Relaxed structures: amorphous SiO2/HfO2 with an oxide layer of 75% Lu and 25% Ta

Each slab has the added oxide between SiO2 below and HfO2 above. Learned potentials melted, quenched and relaxed it. DFT then relaxed only its middle, for up to 12 steps.

A slab (Hf24Lu6O110Si24Ta2), relaxed in r2SCAN:
166
Lattice="10.5 0 0 0 10.5 0 0 0 29" pbc="T T F"
O 1.002 2.716 5.21
O 2.278 7.878 5.231
O 2.104 0.169 5.272
O 9.487 4.816 5.327
O 1.642 5.239 5.338
O 3.65 2.209 5.475
O 10.461 9.365 5.534
Si 2.14 1.703 5.824
Si 0.465 4.179 5.752
Si 1.547 9.244 5.813
O 4.192 6.049 5.917
Si 2.596 6.413 5.936
O 9.032 7.354 5.918
O 7.857 9.764 5.88
O 6.905 5.936 5.975
O 5.622 3.816 6.074
O 6.033 1.217 6.247
Si 8.516 5.862 6.188
Si 9.152 8.893 6.346
Si 4.952 2.414 6.422
Si 5.515 5.344 6.59
Si 6.982 0.121 6.949
O 0.287 3.91 7.342
O 1.738 9.137 7.417
O 2.01 1.713 7.46
O 2.138 6.531 7.491
O 8.753 5.523 7.752
O 6.092 9.52 7.779
O 8.085 0.843 7.932
O 4.447 2.524 7.973
O 9.304 9.105 7.981
O 5.449 5.414 8.225
O 3.814 0.083 8.34
Si 2.284 7.912 8.314
Si 9.769 4.477 8.442
Si 3.244 1.565 8.503
O 3.886 8.082 8.562
Si 4.805 9.402 8.75
Si 8.779 10.265 9.004
O 9.186 3.168 9.14
O 10.418 5.463 9.571
Si 5.795 4.967 9.738
O 1.472 7.853 9.714
O 10.025 0.311 9.885
O 2.728 2.018 9.926
O 6.878 3.772 10.02
O 7.732 9.821 10.173
O 5.201 9.562 10.307
O 6.295 6.329 10.435
Si 8.351 3.348 10.495
O 4.5 4.37 10.48
Si 9.784 5.847 11.009
O 3.071 6.393 11.202
O 8.659 6.975 11.237
Si 1.794 7.362 11.215
O 8.53 1.936 11.291
Si 6.508 9.725 11.252
Si 9.945 0.962 11.373
O 9.013 4.484 11.438
Si 2.268 2.281 11.457
O 0.695 1.917 11.563
Si 3.545 4.905 11.642
O 2.22 3.935 11.711
Si 7.107 6.8 11.757
O 0.584 6.376 11.863
O 6.644 8.334 12.138
O 1.975 8.629 12.16
O 6.387 0.333 12.407
O 3.231 1.531 12.431
O 9.671 0.043 12.661
O 6.765 5.947 13.045
O 4.033 4.984 13.161
Lu 7.721 1.846 13.413
O 9.413 3.23 13.682
Si 2.528 8.631 13.729
O 4.062 9.17 13.761
Lu 4.555 0.901 13.889
O 5.89 2.728 13.855
Lu 1.635 5.305 13.89
O 2.399 7.15 14.324
Hf 5.644 4.727 14.47
Lu 6.137 8.355 14.516
O 1.46 9.607 14.527
O 8.471 8.563 14.611
Ta 9.673 9.92 14.624
O 8.501 0.751 14.97
O 2.031 3.72 15.022
Ta 9.281 4.185 15.228
O 7.487 4.539 15.297
O 10.44 5.717 15.317
O 3.048 1.196 15.364
O 5.447 6.593 15.452
O 5.71 10.147 15.577
O 4.736 3.914 16.125
O 10.455 10.074 16.386
O 9.67 2.982 16.507
Hf 2.083 10.429 16.496
Hf 2.865 3.001 16.597
O 1.55 1.621 17.442
O 4.341 1.526 17.48
Lu 0.209 6.427 17.49
Hf 5.444 10.312 17.544
O 1.552 4.51 17.618
Lu 5.393 6.395 17.596
O 1.292 8.338 17.633
O 6.888 1.337 17.735
O 6.276 8.343 17.681
O 6.713 4.742 17.812
O 3.511 9.525 17.803
Hf 5.637 2.997 17.89
O 9.137 7.882 18.23
O 9.683 1.086 18.39
Hf 0.011 2.953 18.361
O 9.497 4.989 18.365
Hf 10.225 9.649 18.444
O 3.95 3.839 18.593
O 3.685 6.64 18.853
Hf 2.502 8.268 19.254
Hf 7.478 8.356 19.342
Hf 7.86 4.684 19.434
Hf 2.502 4.864 19.415
Hf 7.959 1.228 19.457
O 8.969 2.988 19.73
O 1.246 6.585 19.697
O 6.27 10.077 19.675
O 6.464 3.018 19.793
O 6.727 6.506 19.78
O 1.172 9.778 19.799
O 8.768 9.863 19.813
O 1.265 3.288 19.894
O 2.394 1.296 21.5
O 7.641 1.292 21.488
O 2.397 4.793 21.507
O 7.644 4.798 21.491
O 2.394 8.288 21.5
O 7.643 8.29 21.495
O 5.114 1.284 21.688
O 10.37 1.294 21.69
O 5.12 4.787 21.697
O 10.371 4.791 21.694
O 5.118 8.285 21.694
O 10.369 8.292 21.688
Hf 0.988 3.042 21.988
Hf 6.231 3.036 21.972
Hf 0.988 6.542 21.985
Hf 6.237 6.537 21.982
Hf 0.986 10.041 21.98
Hf 6.232 10.037 21.977
Hf 3.65 1.283 23.085
Hf 8.897 1.291 23.074
Hf 3.653 4.784 23.09
Hf 8.898 4.791 23.077
Hf 3.65 8.283 23.085
Hf 8.901 8.291 23.077
O 7.606 3.043 23.439
O 7.606 10.047 23.446
O 2.358 3.036 23.463
O 4.802 3.031 23.507
O 10.046 3.04 23.509
O 2.358 6.543 23.462
O 4.802 6.533 23.512
O 7.608 6.542 23.456
O 10.047 6.543 23.503
O 2.358 10.04 23.451
O 4.801 10.033 23.51
O 10.047 10.041 23.503

A slab (Hf24Lu6O110Si24Ta2), relaxed in r2SCAN:
166
Lattice="10.5 0 0 0 10.5 0 0 0 29" pbc="T T F"
O 3.56 4.599 5.072
O 1.228 3.155 5.275
O 6.222 5.467 5.326
O 5.62 2.829 5.398
O 1.014 5.761 5.425
O 0.452 0.403 5.67
Si 5.069 4.354 5.719
Si 2.032 4.522 5.724
O 8.871 6.285 5.74
O 6.392 0.08 5.783
O 6.923 8.059 5.848
O 0.21 8.219 5.93
Si 7.275 6.494 6.081
Si 0.953 1.858 6.236
Si 10.4 6.647 6.226
Si 6.131 1.59 6.35
Si 10.399 9.663 6.602
Si 7.186 9.444 6.662
O 2.431 1.623 6.845
O 8.786 9.761 6.773
O 7.603 1.926 6.909
O 10.278 2.245 7.29
O 4.848 4.446 7.325
O 2.263 4.556 7.336
O 5.017 1.381 7.504
O 8.531 4.134 7.665
O 7.056 6.276 7.673
Si 8.781 2.547 7.797
O 0.083 6.417 7.836
Si 3.51 1.493 8.038
O 0.661 9.747 8.048
O 6.623 9.384 8.197
Si 3.548 4.322 8.295
Si 7.683 5.137 8.604
O 3.064 0.186 8.847
O 3.448 2.837 8.942
Si 1.849 9.67 9.172
O 8.461 2.116 9.312
Si 10.265 6.241 9.393
O 2.596 8.268 9.436
O 3.703 5.364 9.484
O 8.713 5.86 9.616
O 6.684 4.429 9.655
Si 6.299 9.139 9.758
O 0.683 5.022 9.853
O 5.078 8.125 9.997
O 10.346 7.729 10.076
O 9.245 10.331 10.102
O 5.96 0.114 10.351
Si 9.096 1.375 10.594
O 1.12 9.921 10.632
Si 3.62 8.179 10.725
O 7.501 8.471 10.656
Si 10.182 9.174 10.724
O 10.358 2.19 11.081
O 5.721 2.621 11.122
Si 3.672 5.329 11.105
Si 6.309 4.124 11.198
Si 6.277 1.174 11.509
Hf 0.819 3.967 11.53
O 3.251 6.822 11.543
O 2.779 4.133 11.676
O 5.183 5.16 11.671
O 7.907 1.24 11.767
O 3.584 9.353 11.811
Si 7.981 8.173 12.162
O 9.538 8.886 12.265
O 7.412 4.206 12.42
O 0.323 5.616 12.389
O 8.141 6.629 12.476
O 5.733 0.767 12.97
O 7.032 8.81 13.298
Lu 3.664 0.132 13.407
O 0.633 3.215 13.506
Si 7.724 5.429 13.465
O 1.594 0.571 13.629
O 9.647 0.925 13.96
Lu 7.653 0.244 14.081
Si 0.533 1.753 14.142
Lu 0.523 5.507 14.358
Lu 0.297 9.364 14.356
O 8.92 5.107 14.535
O 6.576 5.879 14.557
O 1.357 7.509 14.986
O 4.197 1.469 15.206
Lu 5.995 7.924 15.192
O 8.915 9.224 15.247
O 3.767 9.265 15.161
O 1.774 4.379 15.612
O 0.776 1.808 15.743
O 6.315 10.048 15.662
Ta 4.683 0.271 16.407
Lu 7.806 5.146 16.44
Hf 2.476 8.197 16.549
O 0.925 9.575 16.502
O 7.876 3.086 16.795
O 7.381 7.529 16.778
O 4.673 7.842 17.052
Hf 8.864 9.106 17.243
Ta 1.369 4.272 17.344
O 10.084 5.207 17.427
O 2.33 6.167 17.38
Hf 1.08 0.962 17.453
O 2.57 2.616 17.541
O 3.12 10.423 17.626
O 9.529 0.496 17.794
O 5.728 1.095 17.782
O 6.299 5.571 17.987
O 0.181 2.813 18.15
O 9.782 7.73 18.226
Hf 8.76 2.409 18.345
Hf 6.072 7.61 18.487
O 7.308 9.309 18.598
O 2.329 8.309 18.735
O 2.163 4.46 19.234
Hf 9.615 6.102 19.256
Hf 2.76 6.406 19.304
Hf 3.167 2.725 19.422
O 4.873 3.641 19.414
O 8.338 4.209 19.354
Hf 6.257 0.271 19.476
O 4.913 9.166 19.507
O 1.712 0.995 19.619
Hf 3.053 9.878 19.713
Hf 6.421 4.76 19.771
O 7.828 1.431 19.929
O 4.737 6.473 19.924
O 7.758 6.643 19.954
O 4.383 1.104 20.063
O 0.908 6.508 20.072
O 2.796 2.878 21.63
O 6.298 2.881 21.628
O 9.79 2.884 21.632
O 2.812 8.127 21.623
O 6.305 8.13 21.623
O 9.798 8.132 21.63
O 2.801 0.352 21.819
O 6.305 0.355 21.818
O 9.803 0.354 21.822
O 2.804 5.6 21.823
O 6.304 5.602 21.826
O 9.804 5.606 21.833
Hf 1.052 1.468 22.113
Hf 4.552 1.469 22.108
Hf 8.052 1.473 22.111
Hf 1.056 6.715 22.113
Hf 4.556 6.718 22.11
Hf 8.053 6.721 22.116
Hf 2.802 4.131 23.216
Hf 6.301 4.132 23.216
Hf 9.8 4.133 23.22
Hf 2.806 9.38 23.208
Hf 6.305 9.383 23.208
Hf 9.803 9.384 23.213
O 1.054 0.027 23.639
O 4.553 0.031 23.633
O 8.055 0.033 23.636
O 1.046 2.836 23.586
O 4.551 2.838 23.583
O 8.045 2.839 23.588
O 1.056 5.278 23.645
O 4.55 5.281 23.641
O 8.051 5.283 23.645
O 1.061 8.086 23.58
O 4.56 8.089 23.581
O 8.05 8.091 23.588

A slab (Hf24Lu6O110Si24Ta2), relaxed in r2SCAN:
166
Lattice="10.5 0 0 0 10.5 0 0 0 29" pbc="T T F"
O 8.038 7.598 5.103
O 9.515 9.741 5.125
O 1.297 8.131 5.188
O 1.614 5.299 5.306
O 1.598 0.231 5.353
O 8.597 4.931 5.488
O 2.584 2.646 5.602
O 6.602 9.758 5.582
Si 8.099 9.102 5.732
Si 0.568 9.525 5.686
Si 1.216 6.733 6.029
O 4.185 0.449 6.063
O 0.085 3.268 6.1
Si 1.607 3.85 6.11
Si 8.619 6.443 6.067
Si 2.69 1.112 6.185
O 10.165 6.702 6.468
Si 9.147 3.828 6.564
O 7.977 2.748 6.73
Si 5.559 10.349 6.721
O 8.351 9.051 7.344
O 0.426 9.484 7.312
O 7.773 6.522 7.439
O 2.138 6.81 7.364
O 6.371 1.012 7.468
O 2.039 4.202 7.629
O 2.243 1.185 7.755
O 9.152 0.88 7.93
Si 7.746 1.691 7.925
O 5.19 9.317 7.953
O 9.245 4.48 8.072
Si 9.56 9.828 8.1
Si 2.451 5.575 8.377
Si 8.066 5.465 8.62
O 4.051 5.562 8.622
O 6.657 4.666 8.699
Si 2.207 1.092 9.349
O 7.49 2.177 9.441
Si 5.299 5.028 9.515
Si 4.875 9.788 9.535
O 9.534 9.282 9.622
O 3.548 0.223 9.688
O 1.682 5.657 9.74
O 0.736 0.575 9.807
O 8.599 6.029 10.043
O 2.289 2.516 10.13
O 6.191 0.007 10.2
O 4.898 3.756 10.434
O 4.492 8.52 10.475
O 5.585 6.212 10.576
Si 7.19 1.201 10.707
Si 10.054 10.367 10.713
O 8.686 0.692 11.178
Si 1.703 5.8 11.322
Si 4.628 7.219 11.391
Si 9.162 6.469 11.521
O 0.32 6.571 11.553
Si 2.26 2.745 11.737
O 6.438 2.126 11.834
O 3.126 6.552 11.794
Si 5.133 3.117 11.905
O 1.891 4.328 12.029
O 0.349 9.82 11.986
O 8.424 7.76 12.095
O 3.744 2.356 12.269
O 1.206 1.778 12.483
O 8.94 5.254 12.639
O 5.277 7.333 12.87
O 5.296 4.169 13.145
Si 0.965 0.275 13.168
O 6.188 10.223 13.542
Lu 7.074 8.229 13.649
O 2.403 10.148 13.601
Lu 4.028 5.966 14.124
O 10.329 0.451 14.246
O 0.299 6.868 14.248
Ta 9.512 5.603 14.44
Lu 9.451 2.236 14.733
O 0.232 4.071 14.659
O 3.221 7.811 14.718
O 7.454 1.622 14.943
Lu 6.191 3.463 14.992
O 7.962 6.718 14.957
Si 2.866 9.388 14.959
Ta 6.15 0.265 15.289
O 8.133 4.189 15.355
O 2.27 2.053 15.524
O 5.447 5.504 15.668
O 6.58 8.977 15.75
O 4.157 10.133 15.68
O 5.067 1.925 15.824
O 2.69 5.353 15.913
Lu 1.385 7.276 16.013
O 1.707 9.328 16.049
Hf 1.401 3.582 16.295
O 10.204 2.328 16.616
O 9.806 5.922 16.604
Hf 7.557 5.681 16.752
Hf 3.449 1.324 16.943
Hf 4.242 5.25 17.472
O 6.54 0.308 17.6
O 3.259 3.392 17.574
O 6.087 4.267 17.724
Lu 5.426 8.891 17.685
O 6.774 7.177 17.804
O 1.68 1.065 18.002
O 3.958 7.253 18.043
O 1.308 6.963 18.086
O 0.791 3.898 18.287
O 3.904 10.299 18.39
Hf 10.236 1.687 18.51
O 8.335 5.127 18.632
Hf 10.282 5.775 18.642
O 9.266 0.033 18.867
O 8.457 2.467 19.075
Hf 7.41 0.477 19.369
O 3.577 5.219 19.433
Hf 6.994 3.749 19.549
O 9.396 7.342 19.475
Hf 2.527 7.127 19.617
Hf 2.522 0.35 19.71
Hf 2.385 3.595 19.683
Hf 7.512 7.187 19.706
O 3.536 2.063 19.924
O 6.554 9.034 19.866
O 1.779 8.958 20.085
O 0.919 1.978 20.206
O 6.239 2.001 20.176
O 1.13 5.577 20.218
O 6.367 5.575 20.247
O 2.32 0.268 21.819
O 7.571 0.268 21.823
O 2.318 3.768 21.821
O 7.57 3.768 21.825
O 2.321 7.268 21.818
O 7.572 7.267 21.824
O 5.042 0.268 22.016
O 10.292 0.268 22.012
O 5.04 3.766 22.015
O 10.29 3.769 22.016
O 5.044 7.267 22.015
O 10.291 7.268 22.015
Hf 0.906 2.019 22.303
Hf 6.158 2.018 22.308
Hf 0.906 5.519 22.302
Hf 6.157 5.516 22.306
Hf 0.907 9.018 22.3
Hf 6.158 9.017 22.305
Hf 3.57 0.266 23.405
Hf 8.823 0.266 23.407
Hf 3.569 3.765 23.406
Hf 8.82 3.767 23.409
Hf 3.571 7.266 23.402
Hf 8.821 7.267 23.408
O 2.275 2.019 23.777
O 4.717 2.017 23.832
O 7.527 2.02 23.783
O 9.968 2.016 23.829
O 2.274 5.522 23.776
O 4.715 5.515 23.828
O 7.525 5.519 23.782
O 9.968 5.518 23.83
O 2.276 9.021 23.775
O 4.717 9.016 23.828
O 7.526 9.02 23.781
O 9.969 9.018 23.828

A slab (Hf24Lu6O110Si24Ta2), relaxed in r2SCAN:
166
Lattice="10.5 0 0 0 10.5 0 0 0 29" pbc="T T F"
O 3.55 8.438 5.127
O 6.117 7.909 5.189
O 0.806 8.001 5.322
O 8.722 7.001 5.36
O 2.307 5.9 5.569
Si 2.321 7.546 5.749
O 5.354 0.035 5.786
O 6.654 5.325 5.83
Si 4.986 8.916 5.814
Si 7.18 6.887 5.92
O 6.625 2.439 6.191
Si 10.06 7.42 6.226
Si 6.469 0.862 6.711
O 7.717 10.283 6.655
O 0.992 3.598 6.762
Si 6.401 3.985 6.772
Si 1.484 5.181 6.817
O 0.138 6.085 6.987
O 4.889 4.062 7.342
O 9.618 8.591 7.278
O 7.299 7.582 7.405
O 2.421 7.739 7.364
O 4.834 8.659 7.42
Si 8.091 9.01 7.642
O 7.447 4.266 7.971
O 2.571 5.163 8.043
Si 1.266 2.675 8.097
O 0.709 1.144 8.21
Si 3.432 8.661 8.214
O 2.777 10.134 8.207
O 6.251 1.048 8.336
O 2.889 2.609 8.288
Si 3.678 4.028 8.408
O 7.611 9.487 9.135
Si 1.634 0.142 9.217
O 0.686 3.51 9.373
Si 7.482 5.002 9.447
O 8.873 5.841 9.404
O 3.365 8.007 9.649
Si 6.531 0.13 9.659
O 0.563 9.493 9.719
O 6.122 5.906 9.804
O 4.235 4.175 9.883
O 1.139 6.372 9.861
O 5.069 10.196 10.18
Si 10.096 6.117 10.421
O 2.497 0.472 10.568
Si 2.414 7.105 10.553
Si 4.88 5.355 10.743
O 7.545 4.035 10.778
O 7.267 0.888 10.897
Si 0.721 3.526 10.997
O 9.706 7.566 11.084
Si 0.278 8.778 11.135
O 3.635 6.294 11.282
Si 3.945 0.069 11.369
O 0.228 2.027 11.38
O 10.255 4.814 11.384
O 2.188 3.831 11.628
O 1.642 8.009 11.697
O 5.426 4.808 12.143
O 3.829 9.216 12.222
O 10.316 9.872 12.234
O 4.362 1.29 12.293
Si 6.933 4.184 12.302
Si 7.311 1.164 12.495
Si 10.365 1.055 12.606
O 6.699 2.667 12.878
O 8.839 1.335 12.959
Si 2.292 4.128 13.244
O 7.639 5.166 13.331
O 6.58 0.138 13.481
Lu 3.441 7.682 13.491
O 2.3 5.718 13.627
O 0.766 3.675 13.725
O 0.788 0.925 13.88
O 3.287 3.225 14.129
Lu 4.932 1.786 14.27
Lu 0.084 9.206 14.492
O 10.07 7.207 14.555
Hf 0.281 5.361 14.803
O 2.058 8.539 14.806
O 4.543 8.716 15.082
Hf 7.483 5.529 15.337
O 3.321 0.821 15.409
Lu 6.775 9.541 15.357
Lu 1.605 2.251 15.478
O 9.18 4.661 15.576
O 8.91 10.191 15.558
O 6.169 4.143 15.847
O 6.8 7.367 15.785
O 5.95 0.825 16.091
O 1.397 4.414 16.133
Ta 3.15 9.584 16.074
O 1.074 10.469 16.25
O 10.195 2.222 16.784
Ta 9.94 0.407 16.997
O 4.469 9.687 17.553
O 7.522 5.622 17.698
O 2.234 8.755 17.671
O 2.116 2.431 17.76
Hf 6.246 3.914 17.825
O 9.893 8.945 17.772
O 7.153 9.392 17.84
O 7.452 2.193 17.888
O 10.17 5.857 17.908
O 2.142 5.936 18.05
Lu 6.112 7.354 17.952
Hf 5.96 0.654 18.138
Hf 1.033 4.165 18.068
O 4.868 2.526 18.312
O 4.966 5.373 18.378
Hf 0.712 7.506 18.383
O 9.637 0.585 18.949
Hf 3.192 2.069 19.396
O 9.902 3.829 19.362
Hf 8.727 5.709 19.364
O 4.537 7.693 19.415
Hf 8.553 9.183 19.372
Hf 3.348 9.335 19.378
Hf 8.619 2.274 19.484
Hf 3.458 5.975 19.487
O 4.56 0.459 19.657
O 2.335 4.021 19.831
O 7.314 4.02 19.836
O 7.334 7.439 19.754
O 9.807 7.5 19.836
O 2.031 0.446 19.879
O 7.311 0.496 19.913
O 2.033 7.6 19.965
O 3.222 2.258 21.546
O 8.471 2.255 21.544
O 3.223 5.747 21.544
O 8.471 5.752 21.544
O 3.225 9.248 21.54
O 8.477 9.25 21.544
O 0.692 2.251 21.735
O 5.942 2.252 21.738
O 0.693 5.749 21.735
O 5.943 5.75 21.741
O 5.948 9.249 21.733
O 0.697 9.251 21.742
Hf 1.809 0.502 22.025
Hf 7.06 0.502 22.02
Hf 1.812 4.001 22.027
Hf 7.061 4.001 22.027
Hf 1.812 7.499 22.022
Hf 7.063 7.5 22.026
Hf 4.474 2.25 23.131
Hf 9.723 2.251 23.129
Hf 4.474 5.748 23.132
Hf 9.725 5.75 23.13
Hf 4.477 9.248 23.124
Hf 9.724 9.249 23.131
O 3.177 0.503 23.496
O 5.619 0.497 23.546
O 8.425 0.504 23.497
O 3.178 4.008 23.505
O 8.429 4.008 23.502
O 3.181 7.501 23.495
O 8.431 7.502 23.501
O 0.368 0.502 23.554
O 0.372 3.998 23.552
O 5.622 3.997 23.556
O 0.374 7.498 23.552
O 5.624 7.502 23.553

A slab (Hf24Lu6O110Si24Ta2), relaxed in r2SCAN:
166
Lattice="10.5 0 0 0 10.5 0 0 0 29" pbc="T T F"
O 10.174 3.996 5.129
O 0.719 6.55 5.196
O 10.313 9.225 5.289
O 7.575 3.194 5.43
O 9.475 1.37 5.52
O 2.319 4.42 5.507
O 6.128 1.006 5.606
Si 9.132 2.937 5.837
O 4.923 3.544 5.781
Si 0.816 5 5.761
Si 0.765 8.012 5.9
O 4.152 6.164 6.049
O 2.261 8.677 5.96
Si 6.217 2.586 6.108
Si 10.264 0.127 6.173
O 5.412 8.695 6.183
Si 3.755 4.588 6.28
O 3.888 0.28 6.36
O 1.303 0.606 6.389
Si 5.433 10.312 6.501
Si 2.505 10.096 6.762
Si 4.936 7.294 6.926
O 9.269 3.171 7.441
O 0.504 5.069 7.359
O 6.242 6.45 7.373
O 0.287 7.834 7.444
O 9.679 10.195 7.636
O 6.409 2.52 7.733
O 3.454 4.271 7.844
O 8.171 8.088 7.794
O 6.099 10.469 7.984
Si 9.75 4.507 8.226
O 4.032 7.667 8.23
Si 9.619 8.668 8.194
O 8.523 5.543 8.352
Si 7.463 6.754 8.366
O 2.544 9.824 8.354
Si 6.594 1.3 8.794
Si 3.461 8.809 9.261
O 8.016 0.68 9.405
Si 3.414 4.588 9.385
O 10.435 4.096 9.617
O 4.981 4.748 9.633
O 2.694 5.984 9.623
O 9.697 8.981 9.788
O 6.847 6.553 9.902
O 7.551 3.966 10.108
O 2.537 3.509 10.224
O 4.465 9.578 10.179
O 0.767 1.613 10.296
O 6.074 1.881 10.307
O 2.231 8.28 10.327
Si 6.336 5.083 10.393
Si 0.954 3.179 10.471
Si 8.4 9.991 10.476
Lu 0.92 10.142 10.795
O 7.276 9.002 10.905
Si 2.723 6.805 11.013
Si 6.859 2.999 11.248
O 9.396 0.089 11.616
O 4.13 7.02 11.689
O 6.005 4.314 11.838
O 1.606 6.012 11.851
O 0.477 3.576 12.036
Lu 5.384 8.804 11.956
O 7.786 2.601 12.549
O 1.408 0.316 12.785
Si 1.177 4.842 12.883
Lu 10.03 1.506 13.121
O 6.549 10.247 13.131
O 1.595 8.326 13.285
O 3.868 9.757 13.375
O 9.434 7.945 13.514
Si 2.304 9.793 13.709
O 2.266 4.157 13.754
O 0.148 5.793 13.761
O 6.131 7.595 13.867
Si 0.398 7.479 13.972
Si 7.736 3.263 14.167
Hf 7.897 9.165 14.152
O 7.529 4.834 14.398
O 9.229 0.148 14.546
Lu 5.283 0.643 14.588
O 9.255 2.854 14.638
O 3.537 1.748 14.745
O 4.715 4.687 14.786
O 6.792 2.238 14.995
Ta 5.177 6.429 15.043
O 1.982 10.027 15.281
Lu 8.981 6.041 15.36
O 3.533 7.164 15.438
Hf 3.183 3.492 15.459
O 0.545 7.418 15.591
O 6.862 10.132 15.713
O 8.092 7.902 15.82
Lu 8.397 1.208 16.247
O 1.731 4.831 16.399
O 1.253 2.134 16.62
O 5.96 6.556 16.78
Hf 2.079 6.944 16.896
Ta 1.632 0.306 16.97
O 4.233 3.095 17.119
Hf 6.848 8.71 17.218
O 9.498 5.382 17.258
O 4.998 9.302 17.452
O 10.435 10.263 17.48
O 9.223 2.672 17.644
Hf 0.526 3.864 17.724
O 2.276 8.809 17.855
O 3.674 6.169 18.087
O 7.852 10.198 18.102
O 2.916 0.787 18.272
O 1.094 6.105 18.576
O 6.446 2.378 18.69
O 7.471 7.394 18.721
Hf 5.749 6.114 18.811
Hf 4.396 2.483 18.908
O 2.153 3.589 18.991
Hf 3.889 9.518 19.026
Hf 9.115 6.126 19.113
O 7.412 4.866 19.195
Hf 9.388 9.765 19.197
Hf 8.182 2.928 19.316
Hf 2.651 5.374 19.564
O 9.96 4.292 19.676
O 4.701 4.465 19.719
O 4.897 7.764 19.745
O 9.994 7.889 19.724
O 4.832 0.653 19.782
O 9.83 1.016 19.818
O 3.531 2.595 21.365
O 8.782 2.597 21.37
O 3.523 6.081 21.368
O 8.773 6.081 21.37
O 3.53 9.585 21.367
O 8.782 9.585 21.368
O 0.806 2.587 21.56
O 6.057 2.59 21.562
O 0.799 6.083 21.564
O 6.049 6.089 21.569
O 0.806 9.582 21.556
O 6.052 9.586 21.563
Hf 10.192 0.834 21.85
Hf 4.941 0.839 21.851
Hf 4.936 4.338 21.855
Hf 10.182 4.334 21.855
Hf 4.936 7.836 21.855
Hf 10.187 7.832 21.852
Hf 2.273 2.586 22.948
Hf 2.272 9.582 22.947
Hf 7.522 9.586 22.949
Hf 7.524 2.589 22.952
Hf 2.268 6.081 22.951
Hf 7.519 6.087 22.955
O 3.564 0.838 23.316
O 8.815 0.839 23.316
O 3.559 4.335 23.326
O 8.809 4.338 23.331
O 3.56 7.834 23.323
O 8.812 7.834 23.321
O 1.125 0.832 23.375
O 6.375 0.838 23.378
O 1.118 4.333 23.381
O 6.368 4.338 23.384
O 1.121 7.835 23.38
O 6.371 7.841 23.385
